Relaxed surfaces of LuTe4CuCdZn (R3m)

Miller indices refer to the conventional cell with roughly a = 4.3 Å, c = 42.6 Å. A slab's termination, or an adsorbate's site, needn't be the most stable one. Unless it was free, the lattice is the bulk crystal's, which may come from another functional.

A (0 1 -1 14) slab (5 Cd, 5 Cu, 5 Lu, 20 Te and 5 Zn atoms), relaxed in r2SCAN+rVV10 with the first 10 atoms held:
40
Lattice="4.3523 0 0 0 22.5681 0 0 0 25.7709" pbc="T T F"
Te 2.176 17.852 11.066
Te 0 10.818 12.343
Zn 2.176 6.206 12.622
Te 0 4.722 12.782
Lu 2.176 12.822 12.831
Te 0 20.892 12.843
Cd 2.176 0.007 12.932
Cu 2.176 16.356 13.217
Te 0 14.914 13.428
Te 2.176 7.88 14.705
Te 0 16.586 7.545
Te 0 4.297 7.811
Te 0 10.399 7.893
Lu 2.176 18.501 8.267
Te 0 20.625 8.405
Zn 2.176 11.613 8.549
Cd 2.176 5.676 8.65
Cu 2.176 21.668 9.184
Te 2.176 13.749 9.983
Zn 0 9.186 10.21
Cd 0 3.016 10.341
Te 2.176 1.286 10.435
Lu 0 15.794 10.372
Te 2.176 7.736 10.494
Cu 0 19.442 10.717
Te 2.176 1.889 15.086
Zn 0 3.391 15.104
Lu 0 9.925 15.161
Te 2.176 17.888 15.259
Cd 0 19.636 15.366
Cu 0 13.563 15.729
Te 2.176 11.997 15.773
Zn 2.176 22.5 16.782
Cd 2.176 15.947 17.185
Te 0 4.908 17.299
Cu 2.176 9.932 17.271
Lu 2.176 6.849 17.375
Te 0 21.372 17.583
Te 0 14.563 18.067
Te 0 9.011 18.246

A (11-20) slab (5 Cd, 5 Cu, 5 Lu, 20 Te and 5 Zn atoms), relaxed in r2SCAN+rVV10:
40
Lattice="7.5384 0 0 2.5128 14.1394 0 0 0 23.9446" pbc="T T F"
Te 2.611 5.112 7.068
Te 7.521 9.135 7.487
Te 4.851 12.589 7.491
Te 5.09 1.547 7.564
Cd 7.871 6.376 7.947
Lu 9.967 14.078 8.128
Cu 2.98 2.885 8.169
Zn 5.257 10.127 8.231
Cd 3.621 6 9.507
Cu 6.234 2.427 9.692
Te 6.219 5.005 9.672
Lu 6.225 14.129 9.731
Te 1.275 1.876 9.84
Te 3.64 8.893 9.815
Zn 8.651 9.653 9.774
Te 8.667 12.369 9.98
Lu 7.528 0.018 11.972
Te 5.021 1.754 11.972
Cu 2.574 2.631 11.972
Te 2.509 5.176 11.972
Cd 7.383 6.03 11.972
Te 7.397 8.9 11.972
Zn 4.887 9.762 11.972
Te 4.972 12.465 11.972
Te 8.667 12.369 13.965
Te 1.275 1.876 14.105
Te 3.64 8.893 14.13
Zn 8.651 9.653 14.17
Lu 6.225 14.129 14.214
Cu 6.234 2.427 14.253
Te 6.219 5.005 14.273
Cd 3.621 6 14.437
Zn 5.257 10.127 15.713
Cu 2.98 2.885 15.776
Lu 9.967 14.078 15.817
Cd 7.871 6.376 15.998
Te 5.09 1.547 16.38
Te 7.521 9.135 16.457
Te 4.851 12.589 16.454
Te 2.611 5.112 16.876

A (0001) slab (1 Cd, 1 Cu, 1 Lu, 4 Te and 1 Zn atoms), relaxed in r2SCAN+rVV10 with the first 3 atoms held:
8
Lattice="4.3523 0 0 -2.1762 3.7692 0 0 0 26.829" pbc="T T F"
Te 2.176 1.256 11.581
Zn 0 2.513 12.386
Te 0 2.513 15.058
Te 0 0 7.507
Cd 2.176 1.256 8.657
Lu 0 0 16.642
Cu 0 2.513 18.074
Te 2.176 1.256 18.7

A (0 1 -1 11) slab (4 Cd, 4 Cu, 4 Lu, 16 Te and 4 Zn atoms), relaxed in r2SCAN+rVV10 with the first 13 atoms held:
32
Lattice="4.3523 0 0 2.1762 19.7719 0 0 0 25.315" pbc="T T F"
Cu 2.176 2.25 10.521
Lu 4.352 18.468 10.561
Te 4.352 0.844 10.903
Zn 4.352 11.874 11.143
Te 2.176 10.42 11.479
Cd 4.352 5.757 12.192
Te 2.176 4.074 12.304
Te 4.352 13.785 13.011
Cu 2.176 19.388 13.217
Lu 2.176 15.833 13.256
Te 4.352 17.981 13.599
Zn 2.176 9.239 13.839
Te 4.352 7.785 14.174
Te 4.352 18.849 7.598
Lu 4.352 1.03 8.046
Te 2.176 3.176 7.981
Te 4.352 12.812 8.686
Cu 4.352 4.155 8.77
Zn 2.176 14.102 9.182
Te 4.352 6.623 9.354
Cd 2.176 8.085 10.064
Te 2.176 16.413 10.306
Cd 2.176 3.1 14.98
Te 4.352 1.371 15.061
Te 2.176 11.056 15.807
Lu 4.352 13.049 15.768
Cu 4.352 16.706 15.995
Zn 4.352 6.038 16.098
Te 2.176 15.171 16.197
Te 2.176 5.039 17.025
Cd 2.176 19.352 17.156
Te 4.352 18.079 18.15
